Relaxed point defects in AlTe (P63/mmc)

Each is one defect in a periodic cell, named by the atoms that it adds and removes. Nearby atoms may have rearranged, and its site needn't be the most stable one. Unless it was free, the lattice is the bulk crystal's, which may come from another functional.

One interstitial Te atom (Al28Te29, charge +1, atomic moments summing to 0.5 μB), loosely relaxed in r2SCAN+rVV10:
57
Lattice="8.1591 7.066 0 -2.0398 10.599 0 0 0 17.404" pbc="T T T"
Te 0.011 4.743 1.706
Te 4.101 4.725 1.729
Te 2.047 8.25 1.723
Te 6.119 8.252 1.706
Te 0.031 11.79 1.741
Te 4.101 11.791 1.711
Te 6.131 15.33 1.721
Al -0.014 2.383 2.931
Al 2.046 5.896 2.985
Al 6.128 5.909 2.991
Al 0.006 9.421 2.97
Al 4.078 9.44 2.974
Al 2.075 12.976 2.968
Al 6.121 12.977 2.984
Al -0.058 2.416 5.467
Al 2.076 5.895 5.547
Al 0.012 9.304 5.519
Al 4.068 9.437 5.533
Al 2.185 13.033 5.514
Al 6.117 12.983 5.547
Al 6.13 5.896 5.555
Te 0.061 11.779 6.522
Te 0.018 4.74 6.78
Te 2.067 8.238 6.84
Te 6.125 8.266 6.783
Te 4.117 11.775 6.844
Te 4.11 4.725 6.856
Te 6.131 15.323 6.853
Te 0.832 1.903 9.21
Te 6.108 5.956 10.538
Te 3.992 9.406 10.543
Te 2.034 5.799 10.568
Te 0.008 9.224 10.646
Te 6.11 12.95 10.554
Te 2.237 12.969 10.645
Al 0.054 11.732 11.512
Te -0.347 2.51 11.624
Al 4.122 4.734 11.869
Al 2.077 8.13 11.904
Al 4.19 11.703 11.924
Al 6.026 15.287 11.867
Al -0.026 5.132 12.079
Al 5.657 8.05 12.078
Al -0.052 11.775 14.187
Al 4.07 4.753 14.436
Al 6.027 15.277 14.434
Al 2.068 8.198 14.467
Al 4.118 11.733 14.478
Al -0.037 4.87 14.609
Al 5.932 8.18 14.603
Te -0.056 9.456 15.531
Te 1.956 12.92 15.531
Te -0.04 2.349 15.555
Te 6.079 5.831 15.808
Te 2.075 5.901 15.817
Te 3.977 9.455 15.848
Te 6.028 13.003 15.835

One interstitial Te atom (Al28Te29, charge -1, atomic moments summing to 0.4 μB), loosely relaxed in r2SCAN+rVV10:
57
Lattice="8.1591 7.066 0 -2.0398 10.599 0 0 0 17.404" pbc="T T T"
Te 6.564 8.031 1.235
Te 4.1 11.821 1.447
Te 1.94 8.151 1.476
Te 0.13 11.755 1.822
Te 6.097 15.155 1.839
Te 0.066 4.616 1.895
Te 4.135 4.806 1.86
Al 0.029 9.301 2.922
Al 2.22 12.964 2.938
Al -0.076 2.163 2.968
Al 2.06 6.002 3.028
Al 6.225 6.095 2.955
Al 6.045 12.749 3.01
Al 2.855 10.096 3.098
Te 4.904 8.996 4.117
Al -0.009 2.161 5.545
Al 6.288 5.966 5.538
Al 0.236 9.329 5.487
Al 2.256 12.799 5.495
Al 2.145 5.903 5.574
Al 6.119 12.782 5.566
Al 4.278 9.282 6.53
Te 0.097 4.578 6.718
Te 4.238 4.657 6.69
Te 0.165 11.701 6.709
Te 6.278 15.206 6.707
Te 2.006 8.091 7.12
Te 4.164 11.845 7.153
Te 6.49 8.013 7.312
Te 0.073 2.35 10.502
Te 6.169 5.831 10.513
Te 2.105 5.854 10.466
Te 0.043 9.408 10.463
Te 4.139 9.396 10.537
Te 2.085 12.936 10.468
Te 6.193 12.936 10.466
Al 2.072 8.206 11.748
Al 4.149 11.788 11.748
Al 0.075 4.706 11.755
Al 4.125 4.671 11.763
Al 6.212 8.2 11.764
Al 0.074 11.75 11.755
Al 6.2 15.275 11.758
Al 0.073 4.708 14.305
Al 4.123 4.68 14.309
Al 2.075 8.223 14.311
Al 6.2 8.214 14.321
Al 0.064 11.757 14.306
Al 4.144 11.773 14.31
Al 6.189 15.276 14.313
Te 4.128 9.4 15.545
Te 0.073 2.362 15.559
Te 6.165 5.839 15.555
Te 2.094 5.872 15.591
Te 0.035 9.414 15.59
Te 2.082 12.935 15.581
Te 6.184 12.93 15.589

Al in place of one Te atom (Al29Te27, charge +1, atomic moments summing to 0.6 μB), relaxed in r2SCAN+rVV10:
56
Lattice="8.1591 7.066 0 -2.0398 10.599 0 0 0 17.404" pbc="T T T"
Te 0.037 4.703 1.742
Te 6.167 8.25 1.742
Te 0.032 11.782 1.744
Te 4.119 4.709 1.778
Te 2.077 8.246 1.773
Te 4.113 11.777 1.765
Te 6.159 15.307 1.775
Al 0.03 2.358 3.025
Al 2.059 5.885 3.026
Al 6.151 5.903 3.029
Al 0.029 9.434 3.03
Al 4.12 9.42 3.026
Al 2.06 12.948 3.031
Al 6.153 12.946 3.027
Al 0.029 2.356 5.588
Al 2.059 5.886 5.588
Al 6.152 5.905 5.591
Al 0.029 9.433 5.593
Al 4.118 9.418 5.591
Al 2.057 12.948 5.594
Al 6.152 12.944 5.59
Te 4.119 4.714 6.843
Te 2.078 8.244 6.85
Te 6.157 15.304 6.846
Te 0.038 4.701 6.87
Te 6.166 8.253 6.875
Te 0.028 11.78 6.876
Te 4.113 11.775 6.853
Te 2.036 5.871 10.404
Te 6.097 5.883 10.432
Te -0.064 9.402 10.428
Te 4.022 9.432 10.44
Te 2.021 12.977 10.434
Te 6.094 12.951 10.427
Al 4.064 4.721 11.738
Al 1.986 8.221 11.719
Al 4.063 11.784 11.728
Al 6.086 15.304 11.743
Al -0.004 4.958 11.778
Al 5.876 8.128 11.784
Al 0.174 11.661 11.774
Al -0.035 2.357 12.345
Al 4.068 4.709 14.309
Al -0.002 4.935 14.335
Al 5.893 8.13 14.339
Al 2.005 8.221 14.305
Al 0.166 11.643 14.334
Al 4.058 11.783 14.3
Al 6.084 15.298 14.312
Te -0.034 2.35 15.232
Te 6.09 5.851 15.645
Te -0.046 9.359 15.637
Te 3.995 9.452 15.621
Te 2.04 12.972 15.626
Te 6.059 12.957 15.629
Te 2.068 5.898 15.651

Al in place of one Te atom (Al29Te27, charge -1), relaxed in r2SCAN+rVV10:
56
Lattice="8.1591 7.066 0 -2.0398 10.599 0 0 0 17.404" pbc="T T T"
Te 0.013 4.711 1.796
Te 4.095 4.711 1.82
Te 2.057 8.245 1.82
Te 6.138 8.246 1.794
Te 0.015 11.778 1.794
Te 4.094 11.778 1.813
Te 6.135 15.31 1.816
Al 0.007 2.358 3.07
Al 2.038 5.885 3.083
Al 6.127 5.9 3.082
Al 0.005 9.432 3.082
Al 4.096 9.422 3.081
Al 2.04 12.95 3.081
Al 6.128 12.952 3.082
Al 0.007 2.359 5.636
Al 2.039 5.881 5.646
Al 6.13 5.898 5.646
Al 0.004 9.433 5.645
Al 4.097 9.42 5.644
Al 2.037 12.95 5.644
Al 6.131 12.951 5.646
Te 0.014 4.7 6.935
Te 4.098 4.708 6.905
Te 2.056 8.244 6.899
Te 6.148 8.251 6.931
Te 0.004 11.785 6.933
Te 4.095 11.778 6.905
Te 6.136 15.309 6.91
Te 4.001 9.46 10.445
Te 2.071 12.931 10.447
Te 2.112 5.913 10.452
Te 6.06 5.858 10.478
Te -0.015 9.336 10.468
Te 6.101 13.016 10.484
Al -0.007 2.356 11.2
Al 4.069 4.656 11.75
Al 0.035 4.821 11.676
Al 6.005 8.217 11.678
Al 0.072 11.701 11.676
Al 4.103 11.784 11.729
Al 2.045 8.226 11.751
Al 6.085 15.343 11.756
Al 0.018 4.817 14.234
Al 6.01 8.202 14.233
Al 0.084 11.707 14.235
Al 4.08 4.686 14.321
Al 2.047 8.232 14.322
Al 4.075 11.769 14.303
Al 6.107 15.314 14.32
Te -0.014 2.352 15.379
Te 2.057 5.885 15.615
Te 6.097 5.888 15.601
Te -0.014 9.394 15.607
Te 4.052 9.439 15.618
Te 2.042 12.939 15.608
Te 6.099 12.952 15.587

Al in place of one Te atom (Al29Te27, charge -3), loosely relaxed in r2SCAN+rVV10:
56
Lattice="8.1591 7.066 0 -2.0398 10.599 0 0 0 17.404" pbc="T T T"
Te 4.107 4.723 1.827
Te 4.113 11.775 1.844
Te 6.166 15.338 1.844
Te 0.026 4.707 1.895
Te 2.093 8.259 1.882
Te 6.167 8.255 1.891
Te 0.032 11.806 1.885
Al 2.07 5.892 3.144
Al 2.089 12.979 3.144
Al 6.121 12.985 3.133
Al 0.023 2.355 3.201
Al 6.137 5.874 3.151
Al 0.036 9.443 3.156
Al 4.116 9.44 3.175
Al 2.065 5.908 5.704
Al 6.126 5.935 5.708
Al 4.137 9.412 5.736
Al 0.049 9.48 5.713
Al 2.097 12.95 5.7
Al 6.139 13.002 5.69
Al 0.025 2.376 5.777
Te 4.119 4.727 6.966
Te 0.029 4.765 6.984
Te 2.075 8.26 6.975
Te 0.045 11.82 7.037
Te 4.138 11.797 6.981
Te 6.159 15.347 6.956
Te 6.193 8.27 7.1
Al -0.045 2.267 9.884
Te 2.005 5.871 10.541
Te 6.07 5.903 10.539
Te -0.023 9.408 10.549
Te 4.052 9.397 10.543
Te 1.969 12.899 10.517
Te 6.106 12.938 10.542
Al -0.008 4.234 11.498
Al 6.451 8.438 11.578
Al -0.398 11.955 11.567
Al 4.059 4.669 11.708
Al 4.043 11.768 11.707
Al 6.085 15.298 11.718
Al 2.023 8.224 11.753
Al -0.023 4.604 14.09
Al -0.074 11.786 14.15
Al 6.138 8.256 14.157
Al 4.057 4.69 14.266
Al 2.012 8.232 14.298
Al 4.038 11.759 14.267
Al 6.1 15.3 14.275
Te 1.965 5.838 15.507
Te 6.082 5.895 15.535
Te 1.976 12.928 15.538
Te 6.117 12.912 15.495
Te -0.036 2.344 15.584
Te -0.039 9.441 15.555
Te 4.066 9.401 15.551

Al in place of one Te atom (Al29Te27, charge +2, atomic moments summing to 0.3 μB), relaxed in r2SCAN+rVV10:
56
Lattice="8.1591 7.066 0 -2.0398 10.599 0 0 0 17.404" pbc="T T T"
Te 0.04 4.701 1.735
Te 6.168 8.248 1.724
Te 0.032 11.782 1.737
Te 4.129 4.709 1.763
Te 2.082 8.248 1.755
Te 4.114 11.771 1.756
Te 6.158 15.311 1.764
Al 0.027 2.353 3.014
Al 2.067 5.885 3.007
Al 6.154 5.905 3.021
Al 0.031 9.432 3.017
Al 4.125 9.414 3.013
Al 2.061 12.949 3.019
Al 6.154 12.949 3.009
Al 0.021 2.344 5.577
Al 2.06 5.888 5.576
Al 6.145 5.906 5.588
Al 0.027 9.433 5.583
Al 4.114 9.414 5.586
Al 2.053 12.95 5.586
Al 6.141 12.946 5.576
Te 0.03 4.698 6.837
Te 4.113 4.712 6.838
Te 2.073 8.243 6.842
Te 4.107 11.773 6.843
Te 6.154 15.304 6.834
Te 6.159 8.251 6.874
Te 0.024 11.779 6.863
Te 1.953 5.803 10.382
Te -0.095 9.405 10.397
Te 6.04 12.93 10.385
Te 1.938 12.962 10.414
Te 6.067 5.883 10.46
Te 3.993 9.399 10.493
Al 3.989 4.69 11.735
Al 1.894 8.147 11.711
Al 5.898 8.144 11.747
Al 4.001 11.804 11.718
Al 6.083 15.273 11.73
Al -0.104 4.96 11.8
Al 0.147 11.609 11.823
Al -0.014 2.365 12.544
Al 4.047 4.711 14.304
Al 1.991 8.199 14.291
Al 4.085 11.843 14.283
Al 6.148 15.286 14.3
Al 0.024 4.98 14.375
Al 6.078 8.226 14.376
Al 0.246 11.637 14.392
Te 0.068 2.399 15.366
Te 6.121 5.888 15.546
Te 4.045 9.453 15.501
Te 2.092 5.919 15.693
Te -0.01 9.354 15.679
Te 2.096 12.998 15.672
Te 6.078 12.971 15.66

Te in place of one Al atom (Al27Te29, charge +1), relaxed in r2SCAN+rVV10:
56
Lattice="8.1591 7.066 0 -2.0398 10.599 0 0 0 17.404" pbc="T T T"
Te 4.024 4.631 1.675
Te 2.186 8.173 1.711
Te 4.066 11.776 1.73
Te 6.123 15.292 1.708
Te 6.083 8.223 1.846
Te 0.072 11.706 1.787
Te -0.002 4.612 1.858
Al 6.03 5.744 2.965
Al 1.988 5.815 2.98
Al 0.093 9.256 2.955
Al 6.176 12.921 2.964
Al 4.033 9.495 3.096
Al 2.099 12.978 3.068
Te 0.04 1.075 3.709
Al 6.106 5.833 5.54
Al 2.122 5.933 5.534
Al 0.023 9.372 5.536
Al 6.064 13 5.522
Al 4.04 9.508 5.649
Al 2.091 13.007 5.636
Al 0.028 2.421 6.044
Te 0.02 4.847 6.85
Te 6.133 15.34 6.833
Te 4.086 4.74 6.917
Te 2.061 8.249 6.891
Te 6.065 8.201 6.878
Te 0.103 11.726 6.908
Te 4.116 11.835 6.936
Te -0.018 2.365 10.497
Te 2.026 5.893 10.533
Te 6.104 5.886 10.526
Te -0.02 9.419 10.513
Te 4.059 9.428 10.517
Te 2.023 12.957 10.518
Te 6.101 12.96 10.534
Al -0.007 4.71 11.793
Al 4.072 4.706 11.795
Al 6.114 8.25 11.773
Al 2.031 8.251 11.793
Al -0.014 11.777 11.773
Al 4.067 11.778 11.797
Al 6.116 15.315 11.801
Al 6.125 8.249 14.333
Al -0.029 11.775 14.335
Al -0.017 4.7 14.357
Al 4.061 4.711 14.362
Al 2.039 8.242 14.358
Al 4.073 11.779 14.365
Al 6.113 15.306 14.368
Te -0.021 2.35 15.631
Te 2.012 5.886 15.618
Te 6.096 5.902 15.616
Te -0.01 9.431 15.622
Te 4.082 9.416 15.619
Te 2 12.942 15.619
Te 6.102 12.953 15.632

Te in place of one Al atom (Al27Te29, charge -1), loosely relaxed in r2SCAN+rVV10:
56
Lattice="8.1591 7.066 0 -2.0398 10.599 0 0 0 17.404" pbc="T T T"
Te 0.415 11.576 1.237
Te 0.07 4.713 1.661
Te 4.136 4.671 1.785
Te 2.246 8.152 1.85
Te 4.225 11.765 1.867
Te 6.159 15.346 1.856
Te 6.286 8.309 1.972
Al 0.142 9.556 2.863
Al 1.983 12.833 2.878
Al 2.004 5.759 2.993
Al 6.33 12.92 2.992
Al 6.107 5.879 3.082
Al 4.153 9.447 3.153
Te 0.17 1.408 3.892
Al -0.043 9.507 5.439
Al 1.902 12.925 5.474
Al 6.103 12.961 5.54
Al 1.977 5.813 5.558
Al 6.04 5.934 5.63
Al 4.015 9.411 5.7
Al -0.253 2.256 6.261
Te 4.012 4.629 6.836
Te 1.922 8.205 6.811
Te 4.011 11.843 6.808
Te 6.122 15.357 6.766
Te -0.077 4.759 6.994
Te 0.028 11.725 7.007
Te 5.82 8.11 7.227
Te -0.019 2.357 10.535
Te 2.02 5.892 10.489
Te 6.099 5.872 10.504
Te -0.027 9.411 10.515
Te 4.04 9.436 10.514
Te 6.096 12.949 10.491
Te 2.016 12.953 10.512
Al -0.009 4.73 11.783
Al 4.061 4.716 11.771
Al 2.026 8.234 11.782
Al 6.09 8.235 11.769
Al -0.003 11.763 11.793
Al 4.07 11.786 11.786
Al 6.1 15.291 11.78
Al -0.003 4.721 14.349
Al 4.081 4.734 14.323
Al 2.048 8.224 14.338
Al 6.11 8.249 14.327
Al 4.095 11.781 14.341
Al 6.105 15.288 14.332
Al 0.007 11.769 14.351
Te -0.017 2.353 15.59
Te 2.038 5.883 15.615
Te 6.112 5.901 15.606
Te -0.016 9.39 15.576
Te 4.069 9.422 15.613
Te 2.052 12.98 15.573
Te 6.108 12.956 15.631

Te in place of one Al atom (Al27Te29, charge -3), relaxed in r2SCAN+rVV10:
56
Lattice="8.1591 7.066 0 -2.0398 10.599 0 0 0 17.404" pbc="T T T"
Te 0.089 4.997 1.206
Te 5.854 7.978 1.195
Te 0.026 11.773 1.639
Te 4.107 4.607 1.916
Te 6.131 15.288 1.858
Te 2.143 8.293 1.964
Te 4.237 11.717 1.971
Al 1.891 5.807 2.876
Al 6.136 6.06 2.899
Al 0.016 9.535 2.938
Al 4.552 9.271 3.048
Al 1.975 12.775 2.972
Al 6.464 12.795 2.968
Te 7.386 9.855 3.906
Al 1.868 5.78 5.482
Al 6.126 6.023 5.492
Al -0.062 9.469 5.502
Al 6.327 12.828 5.509
Al 2.006 12.871 5.511
Al 4.203 9.252 5.565
Al -0.179 2.413 6.272
Te 4.071 4.698 6.661
Te 1.986 8.199 6.727
Te 4.156 11.717 6.687
Te 6.08 15.29 6.744
Te 0.037 11.741 6.973
Te 0.039 4.858 7.255
Te 5.97 8.07 7.259
Te 2.059 5.917 10.546
Te 6.126 5.882 10.546
Te 0.006 9.429 10.483
Te 4.069 9.444 10.526
Te 2.023 12.965 10.467
Te 6.108 12.963 10.525
Te 0.001 2.365 10.589
Al 0.015 4.748 11.823
Al 4.094 4.693 11.793
Al 6.101 8.243 11.821
Al 2.039 8.279 11.808
Al 0.038 11.762 11.807
Al 4.054 11.806 11.782
Al 6.157 15.316 11.793
Al 4.099 4.703 14.334
Al 4.046 11.82 14.328
Al 6.164 15.315 14.337
Al 0.026 4.747 14.383
Al 2.04 8.293 14.363
Al 6.107 8.255 14.379
Al 0.026 11.765 14.374
Te 0.007 2.368 15.602
Te 2.09 5.933 15.606
Te 6.138 5.862 15.581
Te 4.061 9.481 15.613
Te 6.09 12.97 15.599
Te -0.004 9.425 15.671
Te 2.029 12.975 15.653

Te in place of one Al atom (Al27Te29, charge -2, atomic moments summing to 0.6 μB), loosely relaxed in r2SCAN+rVV10:
56
Lattice="8.1591 7.066 0 -2.0398 10.599 0 0 0 17.404" pbc="T T T"
Te 0.383 11.62 1.233
Te 5.985 8.177 1.52
Te 0.028 4.661 1.651
Te 4.11 4.65 1.86
Te 2.071 8.191 1.91
Te 4.182 11.787 1.927
Te 6.134 15.374 1.902
Al 0.037 9.667 2.921
Al 1.916 12.825 2.935
Al 1.947 5.756 2.975
Al 6.097 6.043 3.03
Al 4.19 9.349 3.019
Al 6.33 12.921 2.981
Te 0.093 1.366 3.897
Al 1.988 5.808 5.538
Al -0.032 9.625 5.487
Al 1.901 12.893 5.528
Al 6.172 12.944 5.524
Al 6.082 6.021 5.573
Al 4.134 9.356 5.597
Al -0.077 2.174 6.265
Te 2.001 8.215 6.743
Te 4.075 11.799 6.74
Te 6.14 15.367 6.716
Te 4.059 4.655 6.793
Te -0.027 4.724 6.985
Te 5.898 8.135 7.241
Te 0.14 11.706 7.2
Te 2.026 5.892 10.485
Te 6.107 5.874 10.518
Te -0.023 9.401 10.54
Te 4.043 9.431 10.521
Te 6.103 12.942 10.49
Te 2.034 12.961 10.532
Te -0.019 2.359 10.566
Al 0.001 4.74 11.801
Al 4.063 4.726 11.785
Al 2.035 8.224 11.799
Al 6.086 8.232 11.795
Al 0.009 11.763 11.806
Al 4.083 11.781 11.799
Al 6.1 15.277 11.795
Al 4.072 4.735 14.335
Al 6.103 15.276 14.344
Al 0.003 4.734 14.37
Al 2.04 8.216 14.355
Al 6.098 8.243 14.356
Al 0.013 11.764 14.363
Al 4.093 11.787 14.351
Te -0.013 2.356 15.592
Te 6.111 5.879 15.614
Te -0.022 9.387 15.594
Te 4.048 9.432 15.621
Te 2.052 12.983 15.589
Te 2.042 5.885 15.656
Te 6.106 12.952 15.657

One interstitial Al atom (Al65Te64, charge +3), relaxed in r2SCAN+rVV10:
129
Lattice="16.3182 0 0 8.1591 14.132 0 0 0 17.404" pbc="T T T"
Al 8.158 14.128 0.001
Te 6.129 1.172 1.773
Te 10.19 1.176 1.781
Te 4.08 4.726 1.789
Te 8.16 4.714 1.788
Te 12.24 4.73 1.787
Te 16.321 4.719 1.797
Te 6.112 8.245 1.774
Te 10.215 8.247 1.764
Te 14.282 8.253 1.8
Te 18.358 8.252 1.802
Te 12.234 11.783 1.788
Te 16.319 11.78 1.797
Te 20.403 11.779 1.792
Te 2.005 1.158 1.878
Te 14.324 1.153 1.884
Te 8.16 11.801 1.89
Al 4.159 2.398 3.06
Al 8.155 2.363 3.058
Al 12.167 2.4 3.051
Al 16.325 2.425 3.149
Al 6.13 5.896 3.059
Al 10.189 5.902 3.057
Al 14.28 5.902 3.07
Al 18.362 5.901 3.073
Al 8.166 9.32 3.073
Al 12.241 9.423 3.068
Al 16.32 9.43 3.074
Al 20.4 9.42 3.07
Al 14.283 12.956 3.067
Al 18.356 12.954 3.067
Al 10.254 12.92 3.153
Al 22.387 12.915 3.154
Al 4.078 2.348 5.641
Al 12.256 2.347 5.632
Al 8.159 2.36 5.622
Al 6.13 5.893 5.627
Al 10.193 5.899 5.623
Al 14.285 5.903 5.634
Al 18.36 5.902 5.638
Al 12.24 9.43 5.636
Al 16.321 9.431 5.64
Al 20.402 9.426 5.638
Al 14.277 12.952 5.633
Al 18.361 12.951 5.632
Al 16.325 2.38 5.706
Al 8.167 9.411 5.651
Al 10.22 12.941 5.708
Al 22.428 12.939 5.708
Te 2.052 1.183 6.924
Te 6.123 1.179 6.891
Te 10.207 1.183 6.875
Te 14.277 1.183 6.92
Te 4.085 4.709 6.878
Te 8.164 4.711 6.89
Te 12.24 4.708 6.866
Te 16.321 4.741 6.923
Te 6.121 8.243 6.901
Te 10.21 8.242 6.906
Te 14.278 8.253 6.9
Te 18.363 8.253 6.902
Te 8.165 11.758 6.925
Te 12.262 11.767 6.937
Te 16.319 11.788 6.9
Te 20.38 11.768 6.93
Te 8.158 2.343 10.505
Te 4.096 2.362 10.474
Te 12.215 2.362 10.469
Te 16.312 2.372 10.479
Te 6.114 5.878 10.504
Te 10.199 5.878 10.505
Te 14.267 5.887 10.498
Te 18.357 5.887 10.506
Te 8.157 9.389 10.483
Te 12.238 9.423 10.539
Te 16.313 9.419 10.514
Te 20.391 9.421 10.527
Te 10.2 12.949 10.484
Te 14.271 12.948 10.531
Te 22.424 12.948 10.481
Te 18.354 12.952 10.515
Al 2.049 1.191 11.698
Al 14.258 1.189 11.697
Al 8.152 11.751 11.699
Al 6.116 1.18 11.773
Al 10.2 1.178 11.773
Al 4.076 4.703 11.768
Al 8.156 4.7 11.766
Al 12.236 4.7 11.769
Al 16.309 4.719 11.754
Al 6.116 8.228 11.767
Al 10.193 8.227 11.771
Al 14.284 8.231 11.781
Al 18.346 8.237 11.779
Al 12.221 11.784 11.773
Al 16.319 11.769 11.784
Al 20.399 11.782 11.764
Al 2.089 1.215 14.252
Al 6.12 1.176 14.339
Al 10.193 1.174 14.339
Al 14.223 1.21 14.252
Al 4.077 4.709 14.335
Al 8.157 4.7 14.331
Al 12.236 4.708 14.337
Al 16.31 4.808 14.333
Al 6.115 8.228 14.332
Al 10.197 8.228 14.335
Al 14.288 8.228 14.349
Al 18.346 8.234 14.347
Al 8.151 11.705 14.255
Al 20.317 11.732 14.344
Al 16.322 11.766 14.348
Al 12.309 11.73 14.354
Te 16.316 2.329 15.517
Te 10.152 12.977 15.521
Te 22.471 12.972 15.526
Te 12.243 2.347 15.615
Te 4.072 2.35 15.614
Te 8.157 2.35 15.608
Te 6.119 5.878 15.604
Te 10.194 5.876 15.606
Te 14.262 5.883 15.641
Te 18.365 5.884 15.631
Te 8.156 9.412 15.608
Te 12.237 9.4 15.618
Te 16.316 9.415 15.62
Te 20.396 9.403 15.615
Te 14.287 12.954 15.623
Te 18.348 12.957 15.632

One interstitial Al atom (Al65Te64, charge +2, atomic moments summing to 0.5 μB), relaxed in r2SCAN+rVV10:
129
Lattice="16.3182 0 0 8.1591 14.132 0 0 0 17.404" pbc="T T T"
Al 8.16 14.13 0
Te 6.128 1.173 1.772
Te 10.193 1.174 1.774
Te 4.08 4.721 1.775
Te 8.161 4.711 1.777
Te 12.243 4.724 1.772
Te 16.322 4.717 1.783
Te 6.113 8.24 1.771
Te 10.212 8.241 1.769
Te 14.283 8.248 1.791
Te 18.362 8.248 1.79
Te 12.242 11.779 1.78
Te 16.322 11.779 1.787
Te 20.403 11.778 1.779
Te 2.007 1.157 1.875
Te 14.316 1.158 1.881
Te 8.162 11.81 1.885
Al 4.161 2.401 3.064
Al 8.16 2.363 3.058
Al 12.162 2.404 3.061
Al 16.324 2.426 3.144
Al 6.128 5.887 3.057
Al 10.194 5.889 3.056
Al 14.282 5.897 3.066
Al 18.362 5.898 3.068
Al 8.164 9.323 3.067
Al 12.245 9.422 3.064
Al 16.323 9.426 3.068
Al 20.399 9.42 3.066
Al 10.261 12.921 3.146
Al 22.384 12.919 3.147
Al 14.287 12.953 3.065
Al 18.36 12.952 3.064
Al 4.082 2.353 5.637
Al 8.162 2.358 5.62
Al 12.246 2.353 5.634
Al 6.126 5.887 5.622
Al 10.199 5.889 5.621
Al 14.284 5.894 5.627
Al 18.36 5.896 5.629
Al 8.166 9.415 5.641
Al 12.244 9.423 5.627
Al 16.324 9.424 5.628
Al 20.404 9.426 5.629
Al 18.364 12.95 5.627
Al 14.284 12.952 5.628
Al 16.325 2.385 5.695
Al 10.227 12.941 5.696
Al 22.422 12.937 5.697
Te 2.05 1.183 6.919
Te 6.123 1.178 6.892
Te 10.203 1.177 6.887
Te 14.277 1.181 6.914
Te 4.082 4.71 6.887
Te 8.162 4.71 6.891
Te 12.242 4.71 6.886
Te 16.321 4.743 6.927
Te 6.123 8.241 6.894
Te 10.206 8.241 6.897
Te 14.281 8.246 6.893
Te 18.366 8.249 6.896
Te 8.167 11.763 6.918
Te 12.267 11.762 6.928
Te 16.323 11.781 6.895
Te 20.378 11.765 6.933
Te 4.1 2.368 10.472
Te 8.154 2.352 10.509
Te 12.21 2.37 10.477
Te 16.311 2.369 10.485
Te 6.112 5.884 10.508
Te 10.197 5.886 10.511
Te 14.272 5.892 10.506
Te 18.355 5.892 10.51
Te 8.157 9.39 10.476
Te 12.236 9.423 10.518
Te 16.316 9.422 10.513
Te 20.397 9.422 10.516
Te 10.201 12.951 10.49
Te 14.275 12.955 10.517
Te 18.355 12.955 10.512
Te 22.427 12.951 10.486
Al 2.056 1.196 11.707
Al 14.251 1.193 11.709
Al 8.152 11.748 11.709
Al 6.114 1.183 11.777
Al 10.193 1.18 11.777
Al 4.074 4.707 11.775
Al 8.153 4.709 11.775
Al 12.235 4.71 11.777
Al 16.312 4.718 11.762
Al 6.118 8.237 11.775
Al 10.193 8.239 11.776
Al 14.278 8.243 11.783
Al 18.352 8.246 11.782
Al 12.232 11.78 11.77
Al 16.315 11.774 11.783
Al 20.395 11.78 11.767
Al 2.093 1.215 14.257
Al 6.118 1.181 14.339
Al 10.191 1.178 14.339
Al 14.218 1.213 14.259
Al 4.078 4.712 14.338
Al 8.154 4.706 14.335
Al 12.233 4.711 14.34
Al 16.313 4.809 14.337
Al 6.116 8.235 14.337
Al 10.196 8.236 14.338
Al 14.284 8.243 14.348
Al 18.349 8.245 14.347
Al 8.154 11.706 14.26
Al 12.317 11.727 14.343
Al 20.316 11.731 14.34
Al 16.318 11.769 14.346
Te 16.316 2.324 15.521
Te 10.162 12.975 15.521
Te 22.471 12.975 15.53
Te 4.075 2.355 15.625
Te 8.156 2.353 15.616
Te 12.236 2.353 15.624
Te 6.116 5.885 15.614
Te 10.194 5.885 15.612
Te 14.266 5.891 15.635
Te 18.364 5.893 15.633
Te 8.156 9.415 15.622
Te 12.235 9.408 15.633
Te 16.317 9.421 15.627
Te 20.398 9.411 15.629
Te 14.285 12.958 15.63
Te 18.35 12.958 15.632
